Relaxed surfaces of Ti3Rh2Cd3 (P4/mmm)

Miller indices refer to the conventional cell with roughly a = 3.0 Å, c = 15.1 Å. A slab's termination, or an adsorbate's site, needn't be the most stable one. Unless it was free, the lattice is the bulk crystal's, which may come from another functional.

A (001) slab (3 Cd, 2 Rh and 3 Ti atoms, net moment 0.1 μB), relaxed in RPBE with the first 4 atoms held:
8
Lattice="3.0183 0 0 0 3.0183 0 0 0 28.3489" pbc="T T F"
Cd 1.509 1.509 6.195
Ti 0 0 8.346
Rh 1.509 1.509 10.103
Ti 0 0 11.701
Rh 1.509 1.509 13.305
Ti 0 0 15.068
Cd 1.509 1.509 17.281
Cd 0 0 19.895

A (001) slab with CO added as an adsorbate (1 C, 12 Cd, 1 O, 8 Rh and 12 Ti atoms, net moment 0.7 μB), relaxed in RPBE with the first 16 atoms held:
34
Lattice="6.0367 0 0 0 6.0367 0 0 0 28.3489" pbc="T T F"
Cd 0 0 5.957
Cd 3.018 0 5.957
Cd 0 3.018 5.957
Cd 3.018 3.018 5.957
Cd 1.509 1.509 8.564
Cd 4.527 1.509 8.564
Cd 1.509 4.527 8.564
Cd 4.527 4.527 8.564
Ti 0 0 10.777
Ti 3.018 0 10.777
Ti 0 3.018 10.777
Ti 3.018 3.018 10.777
Rh 1.509 1.509 12.551
Rh 4.527 1.509 12.551
Rh 1.509 4.527 12.551
Rh 4.527 4.527 12.551
Ti 3.023 3.023 14.149
Ti 6.032 3.023 14.149
Ti 3.023 6.032 14.149
Ti 6.032 6.032 14.149
Rh 1.509 1.509 15.722
Rh 4.527 1.509 15.757
Rh 1.509 4.528 15.757
Rh 4.527 4.528 15.794
Ti 0.016 0.016 17.502
Ti 3.002 0.016 17.502
Ti 0.016 3.002 17.502
Ti 3.002 3.002 17.502
Cd 4.527 1.509 19.599
Cd 1.509 4.528 19.599
Cd 4.527 4.528 19.584
Cd 1.509 1.509 19.72
C 1.509 1.517 22.061
O 1.509 1.525 23.213

A (001) slab with CO added as an adsorbate (1 C, 12 Cd, 1 O, 8 Rh and 12 Ti atoms, net moment 0.1 μB), relaxed in RPBE with the first 16 atoms held:
34
Lattice="6.0367 0 0 0 6.0367 0 0 0 28.3489" pbc="T T F"
Cd 0 0 5.957
Cd 3.018 0 5.957
Cd 0 3.018 5.957
Cd 3.018 3.018 5.957
Cd 1.509 1.509 8.564
Cd 4.527 1.509 8.564
Cd 1.509 4.527 8.564
Cd 4.527 4.527 8.564
Ti 0 0 10.777
Ti 3.018 0 10.777
Ti 0 3.018 10.777
Ti 3.018 3.018 10.777
Rh 1.509 1.509 12.551
Rh 4.527 1.509 12.551
Rh 1.509 4.527 12.551
Rh 4.527 4.527 12.551
Ti 0 0 14.151
Ti 3.018 0 14.151
Ti 0 3.018 14.151
Ti 3.018 3.018 14.15
Rh 1.509 1.509 15.757
Rh 4.528 1.509 15.758
Rh 1.509 4.528 15.757
Rh 4.528 4.528 15.758
Ti 0 0 17.511
Ti 3.019 0 17.512
Ti 0.001 3.019 17.512
Ti 3.018 3.019 17.511
Cd 1.509 1.51 19.653
Cd 4.528 1.51 19.653
Cd 1.509 4.528 19.653
Cd 4.528 4.528 19.654
C 5.791 4.366 24.405
O 0.113 3.482 25.029

A (001) slab with CO added as an adsorbate (1 C, 12 Cd, 1 O, 8 Rh and 12 Ti atoms, net moment 0.4 μB), relaxed in RPBE with the first 16 atoms held:
34
Lattice="6.0367 0 0 0 6.0367 0 0 0 28.3489" pbc="T T F"
Cd 1.509 1.509 6.195
Cd 4.527 1.509 6.195
Cd 1.509 4.527 6.195
Cd 4.527 4.527 6.195
Ti 0 0 8.346
Ti 3.018 0 8.346
Ti 0 3.018 8.346
Ti 3.018 3.018 8.346
Rh 1.509 1.509 10.103
Rh 4.527 1.509 10.103
Rh 1.509 4.527 10.103
Rh 4.527 4.527 10.103
Ti 0 0 11.701
Ti 3.018 0 11.701
Ti 0 3.018 11.701
Ti 3.018 3.018 11.701
Rh 1.509 1.508 13.305
Rh 4.527 1.508 13.306
Rh 1.509 4.529 13.305
Rh 4.527 4.529 13.306
Ti 0 0 15.065
Ti 3.017 0 15.065
Ti 0 3.018 15.075
Ti 3.017 3.018 15.074
Cd 1.508 1.516 17.274
Cd 4.527 1.516 17.273
Cd 1.508 4.521 17.274
Cd 4.527 4.521 17.273
Cd 3.016 0 19.76
Cd 6.035 0 19.767
Cd 1.503 3.018 20.298
Cd 4.522 3.018 20.308
C 0.277 0 24.764
O 1.237 0 25.378

A (001) slab (12 Cd, 8 Rh and 12 Ti atoms, net moment 0.4 μB), relaxed in RPBE with the first 16 atoms held:
32
Lattice="6.0367 0 0 0 6.0367 0 0 0 28.3489" pbc="T T F"
Cd 1.509 1.509 6.195
Cd 4.527 1.509 6.195
Cd 1.509 4.527 6.195
Cd 4.527 4.527 6.195
Ti 0 0 8.346
Ti 3.018 0 8.346
Ti 0 3.018 8.346
Ti 3.018 3.018 8.346
Rh 1.509 1.509 10.103
Rh 4.527 1.509 10.103
Rh 1.509 4.527 10.103
Rh 4.527 4.527 10.103
Ti 0 0 11.701
Ti 3.018 0 11.701
Ti 0 3.018 11.701
Ti 3.018 3.018 11.701
Rh 1.509 1.508 13.305
Rh 4.527 1.508 13.306
Rh 1.509 4.529 13.305
Rh 4.527 4.529 13.306
Ti 0 0 15.065
Ti 3.017 0 15.065
Ti 0 3.018 15.075
Ti 3.017 3.018 15.074
Cd 1.508 1.516 17.274
Cd 4.527 1.516 17.273
Cd 1.508 4.521 17.274
Cd 4.527 4.521 17.273
Cd 3.016 0 19.76
Cd 6.035 0 19.767
Cd 1.503 3.018 20.298
Cd 4.522 3.018 20.308

A (001) slab (12 Cd, 8 Rh and 12 Ti atoms, net moment 0.1 μB), relaxed in RPBE with the first 16 atoms held:
32
Lattice="6.0367 0 0 0 6.0367 0 0 0 28.3489" pbc="T T F"
Cd 0 0 5.957
Cd 3.018 0 5.957
Cd 0 3.018 5.957
Cd 3.018 3.018 5.957
Cd 1.509 1.509 8.564
Cd 4.527 1.509 8.564
Cd 1.509 4.527 8.564
Cd 4.527 4.527 8.564
Ti 0 0 10.777
Ti 3.018 0 10.777
Ti 0 3.018 10.777
Ti 3.018 3.018 10.777
Rh 1.509 1.509 12.551
Rh 4.527 1.509 12.551
Rh 1.509 4.527 12.551
Rh 4.527 4.527 12.551
Ti 3.02 3.02 14.15
Ti 6.035 3.02 14.15
Ti 3.02 6.035 14.15
Ti 6.035 6.035 14.15
Rh 1.509 1.509 15.744
Rh 4.527 1.509 15.756
Rh 1.509 4.528 15.756
Rh 4.527 4.528 15.772
Ti 0.003 0.004 17.512
Ti 3.015 0.004 17.512
Ti 0.004 3.015 17.511
Ti 3.015 3.015 17.511
Cd 1.509 1.509 19.655
Cd 4.527 1.509 19.653
Cd 1.509 4.528 19.653
Cd 4.527 4.528 19.652
